Relaxed structures from a DFT study of the etch step (*Si)3SiH + Br2(g) → (*Si)2SiHBr + *SiBr (Br2 breaking the Si-Si back bond) on Si(111), with one H on each top Si atom

They can include metastable forms and reference structures, such as a clean host or a free molecule. Learned potentials proposed many of the starting structures, and made any amorphous part.

A slab (Br2H18Si54), relaxed in r2SCAN+rVV10 with the first 27 atoms held:
74
Lattice="11.531 0 0 -5.7655 9.9861 0 0 0 27.5" pbc="T T F"
H 1.922 1.11 6
H 5.765 1.11 6
H 9.609 1.11 6
H 0 4.438 6
H 3.844 4.438 6
H 7.687 4.438 6
H -1.922 7.767 6
H 1.922 7.767 6
H 5.766 7.767 6
Si 1.922 1.11 7.496
Si 5.765 1.11 7.496
Si 9.609 1.11 7.496
Si 0 4.438 7.496
Si 3.844 4.438 7.496
Si 7.687 4.438 7.496
Si -1.922 7.767 7.496
Si 1.922 7.767 7.496
Si 5.766 7.767 7.496
Si 0 0 8.28
Si 3.844 0 8.28
Si 7.687 0 8.28
Si -1.922 3.329 8.28
Si 1.922 3.329 8.28
Si 5.766 3.329 8.28
Si -3.844 6.657 8.28
Si 0 6.657 8.28
Si 3.844 6.657 8.28
Si 3.847 0 10.63
Si 7.685 0 10.629
Si 1.925 3.332 10.631
Si 5.766 3.328 10.63
Si 9.606 3.332 10.631
Si -3.844 6.655 10.63
Si 0 6.658 10.634
Si 3.844 6.655 10.63
Si -5.764 9.982 10.62
Si 0 2.215 11.397
Si 3.845 2.218 11.419
Si 7.687 2.218 11.419
Si -1.921 5.55 11.427
Si 1.922 5.549 11.428
Si 5.766 5.546 11.42
Si -3.843 8.876 11.407
Si 0.001 8.875 11.426
Si 3.846 8.877 11.401
Si 0 2.186 13.745
Si 3.848 8.874 13.744
Si 3.846 2.219 13.771
Si 7.686 2.218 13.771
Si 5.766 5.548 13.773
Si -1.931 5.558 13.787
Si 1.931 5.557 13.789
Si -3.843 8.873 13.752
Si 0.001 8.877 13.78
Si 1.927 1.101 14.525
Si 5.766 1.11 14.539
Si 9.605 1.098 14.526
Si -0.001 4.414 14.47
Si 3.848 4.434 14.544
Si 7.684 4.434 14.542
Si -1.927 7.781 14.546
Si 1.934 7.784 14.538
Si 5.767 7.77 14.523
H 1.912 1.098 16.019
H 5.765 1.112 16.034
H 9.619 1.086 16.021
H -0.011 4.248 15.994
H 3.852 4.435 16.039
H 7.683 4.433 16.037
H -1.98 7.823 16.035
H 1.998 7.845 16.026
H 5.764 7.782 16.018
Br 0.1 5.88 17.309
Br 0.217 7.698 18.802

A slab (Br2H18Si54), relaxed in r2SCAN+rVV10 with the first 27 atoms held:
74
Lattice="11.531 0 0 -5.7655 9.9861 0 0 0 27.5" pbc="T T F"
H 1.922 1.11 6
H 5.765 1.11 6
H 9.609 1.11 6
H 0 4.438 6
H 3.844 4.438 6
H 7.687 4.438 6
H -1.922 7.767 6
H 1.922 7.767 6
H 5.766 7.767 6
Si 1.922 1.11 7.496
Si 5.765 1.11 7.496
Si 9.609 1.11 7.496
Si 0 4.438 7.496
Si 3.844 4.438 7.496
Si 7.687 4.438 7.496
Si -1.922 7.767 7.496
Si 1.922 7.767 7.496
Si 5.766 7.767 7.496
Si 0 0 8.28
Si 3.844 0 8.28
Si 7.687 0 8.28
Si -1.922 3.329 8.28
Si 1.922 3.329 8.28
Si 5.766 3.329 8.28
Si -3.844 6.657 8.28
Si 0 6.657 8.28
Si 3.844 6.657 8.28
Si 0 0.002 10.628
Si 3.849 0.001 10.626
Si 7.683 0.001 10.627
Si -1.922 3.329 10.629
Si 1.922 3.329 10.629
Si 5.766 3.332 10.631
Si 0 6.657 10.63
Si 3.846 6.653 10.632
Si 7.685 6.653 10.632
Si 0.001 2.22 11.418
Si 3.845 2.218 11.413
Si 7.688 2.218 11.414
Si -1.921 5.547 11.417
Si 1.922 5.547 11.417
Si 5.766 5.547 11.439
Si -3.84 8.876 11.403
Si 0.001 8.875 11.42
Si 3.842 8.876 11.403
Si 0.001 2.22 13.77
Si 3.847 2.22 13.761
Si 7.686 2.22 13.763
Si -1.921 5.545 13.768
Si 1.923 5.545 13.768
Si 5.767 5.541 13.805
Si -3.822 8.889 13.752
Si 0.001 8.878 13.773
Si 3.824 8.889 13.752
Si 1.927 1.115 14.529
Si 5.767 1.112 14.533
Si 9.608 1.114 14.53
Si 0.001 4.439 14.533
Si 3.834 4.429 14.545
Si 7.7 4.43 14.547
Si -1.919 7.763 14.534
Si 1.921 7.763 14.534
Si 5.767 7.795 14.467
H 1.929 1.096 16.024
H 5.766 1.121 16.028
H 9.606 1.095 16.025
H 0.002 4.44 16.028
H 3.799 4.386 16.036
H 7.734 4.389 16.038
H -1.933 7.77 16.029
H 1.935 7.769 16.029
H 5.769 7.939 15.987
Br 5.763 6.41 17.464
Br 5.756 4.728 19.101

A slab (Br2H18Si54), relaxed in r2SCAN+rVV10 with the first 27 atoms held:
74
Lattice="11.531 0 0 -5.7655 9.9861 0 0 0 27.5" pbc="T T F"
H 1.922 1.11 6
H 5.765 1.11 6
H 9.609 1.11 6
H 0 4.438 6
H 3.844 4.438 6
H 7.687 4.438 6
H -1.922 7.767 6
H 1.922 7.767 6
H 5.766 7.767 6
Si 1.922 1.11 7.496
Si 5.765 1.11 7.496
Si 9.609 1.11 7.496
Si 0 4.438 7.496
Si 3.844 4.438 7.496
Si 7.687 4.438 7.496
Si -1.922 7.767 7.496
Si 1.922 7.767 7.496
Si 5.766 7.767 7.496
Si 0 0 8.28
Si 3.844 0 8.28
Si 7.687 0 8.28
Si -1.922 3.329 8.28
Si 1.922 3.329 8.28
Si 5.766 3.329 8.28
Si -3.844 6.657 8.28
Si 0 6.657 8.28
Si 3.844 6.657 8.28
Si 0.001 0 10.63
Si 3.842 0 10.63
Si 7.689 0.002 10.63
Si 1.923 3.324 10.63
Si 5.767 3.328 10.634
Si 9.608 3.326 10.629
Si -3.845 6.658 10.63
Si -0.004 6.66 10.62
Si 3.849 6.658 10.631
Si 0 2.218 11.418
Si 3.847 2.218 11.428
Si 7.688 2.219 11.428
Si -1.92 5.548 11.405
Si 1.92 5.549 11.394
Si 5.768 5.546 11.429
Si -3.844 8.876 11.42
Si 0.001 8.876 11.406
Si 3.845 8.877 11.418
Si -1.922 5.55 13.749
Si 1.895 5.563 13.74
Si 0 2.217 13.769
Si 3.849 2.204 13.789
Si 7.69 2.219 13.784
Si 5.781 5.551 13.79
Si -3.842 8.875 13.772
Si -0.002 8.876 13.75
Si 3.846 8.877 13.77
Si 1.917 1.107 14.541
Si 5.777 1.093 14.545
Si 9.613 1.108 14.539
Si -0.007 4.438 14.522
Si 3.823 4.449 14.467
Si 7.709 4.438 14.546
Si -1.917 7.764 14.524
Si 1.919 7.772 14.523
Si 5.766 7.772 14.542
H 5.792 1.018 16.034
H 1.91 1.103 16.036
H 9.62 1.104 16.034
H 0.001 4.455 16.017
H 3.672 4.536 15.991
H 7.785 4.465 16.034
H -1.907 7.759 16.019
H 1.91 7.755 16.017
H 5.766 7.776 16.037
Br 5.092 3.732 17.289
Br 6.695 2.846 18.773

A slab (Br2H18Si54), relaxed in r2SCAN+rVV10 with the first 27 atoms held:
74
Lattice="11.531 0 0 -5.7655 9.9861 0 0 0 27.5" pbc="T T F"
H 1.922 1.11 6
H 5.765 1.11 6
H 9.609 1.11 6
H 0 4.438 6
H 3.844 4.438 6
H 7.687 4.438 6
H -1.922 7.767 6
H 1.922 7.767 6
H 5.766 7.767 6
Si 1.922 1.11 7.496
Si 5.765 1.11 7.496
Si 9.609 1.11 7.496
Si 0 4.438 7.496
Si 3.844 4.438 7.496
Si 7.687 4.438 7.496
Si -1.922 7.767 7.496
Si 1.922 7.767 7.496
Si 5.766 7.767 7.496
Si 0 0 8.28
Si 3.844 0 8.28
Si 7.687 0 8.28
Si -1.922 3.329 8.28
Si 1.922 3.329 8.28
Si 5.766 3.329 8.28
Si -3.844 6.657 8.28
Si 0 6.657 8.28
Si 3.844 6.657 8.28
Si 0.004 0.003 10.629
Si 7.682 0.004 10.629
Si 3.843 0.117 10.63
Si 2.028 3.268 10.639
Si 5.661 3.27 10.639
Si 9.61 3.315 10.624
Si 0.006 6.659 10.627
Si 3.844 6.665 10.631
Si 7.683 6.659 10.627
Si 0.041 2.239 11.37
Si 7.648 2.24 11.371
Si -1.92 5.536 11.384
Si 1.934 5.507 11.369
Si 5.757 5.508 11.369
Si -3.806 8.9 11.36
Si -0.038 8.901 11.36
Si 3.844 8.885 11.412
Si 3.845 2.214 11.762
Si 0.022 2.245 13.713
Si 7.669 2.244 13.713
Si -1.92 5.529 13.73
Si 1.848 5.577 13.712
Si 5.842 5.577 13.712
Si -3.806 8.869 13.698
Si -0.036 8.869 13.696
Si 3.844 8.889 13.764
Si 9.611 1.144 14.493
Si -0.01 4.432 14.545
Si 7.702 4.43 14.545
Si -1.92 7.733 14.509
Si 1.875 7.799 14.476
Si 5.813 7.799 14.478
Si 1.687 0.956 14.744
Si 6.006 0.953 14.744
Si 3.845 5.245 14.838
Si 3.847 1.433 15.493
H 9.612 1.18 15.988
H 0 4.437 16.04
H 7.691 4.437 16.04
H 3.845 6.235 15.954
H -1.919 7.685 15.998
H 1.815 7.77 15.969
H 5.873 7.771 15.971
H 1.078 0.633 16.075
H 6.617 0.628 16.074
Br 3.847 3.576 16.547
Br 3.846 0.319 17.479

A slab (Br2H18Si54), relaxed in r2SCAN+rVV10 with the first 27 atoms held:
74
Lattice="11.531 0 0 -5.7655 9.9861 0 0 0 27.5" pbc="T T F"
H 1.922 1.11 6
H 5.766 1.11 6
H 9.609 1.11 6
H 0 4.438 6
H 3.844 4.438 6
H 7.687 4.438 6
H -1.922 7.767 6
H 1.922 7.767 6
H 5.766 7.767 6
Si 1.922 1.11 7.496
Si 5.766 1.11 7.496
Si 9.609 1.11 7.496
Si 0 4.438 7.496
Si 3.844 4.438 7.496
Si 7.687 4.438 7.496
Si -1.922 7.767 7.496
Si 1.922 7.767 7.496
Si 5.766 7.767 7.496
Si 0 0 8.28
Si 3.844 0 8.28
Si 7.687 0 8.28
Si -1.922 3.329 8.28
Si 1.922 3.329 8.28
Si 5.766 3.329 8.28
Si -3.844 6.658 8.28
Si 0 6.658 8.28
Si 3.844 6.658 8.28
Si -0.003 0.003 10.62
Si 3.853 0.027 10.636
Si 9.605 3.324 10.625
Si 5.785 3.361 10.638
Si 0.005 6.617 10.623
Si 3.842 6.654 10.633
Si 7.672 6.658 10.62
Si 1.932 9.982 10.619
Si 1.923 3.338 10.651
Si 0.003 8.847 11.328
Si 0 2.216 11.414
Si 7.686 2.21 11.414
Si -1.945 5.544 11.396
Si -3.832 8.888 11.369
Si 3.849 8.873 11.414
Si 3.869 2.281 11.476
Si 1.942 5.541 11.481
Si 5.752 5.567 11.46
Si -0.001 8.725 13.631
Si -2.027 5.502 13.732
Si -3.823 8.871 13.694
Si 3.901 1.887 13.846
Si -0.028 2.221 13.76
Si 7.668 2.206 13.761
Si 5.607 5.552 13.81
Si 3.849 8.862 13.761
Si 1.823 5.519 13.862
Si 5.877 0.863 14.47
Si 9.593 1.094 14.524
Si 7.557 4.439 14.516
Si -1.939 7.722 14.481
Si 1.902 7.77 14.505
Si 5.816 7.785 14.477
Si 1.851 1.058 14.557
Si -0.13 4.419 14.565
Si 3.603 5.31 15.326
H 5.888 0.749 15.959
H 1.853 0.981 16.045
H 9.599 1.102 16.018
Br 4.386 3.188 15.956
H -0.285 4.359 16.039
H 7.644 4.431 16.009
H 4.142 6.514 16.009
H -1.9 7.776 15.973
H 1.798 7.903 15.984
H 5.904 7.872 15.966
Br 2.145 5.142 17.297
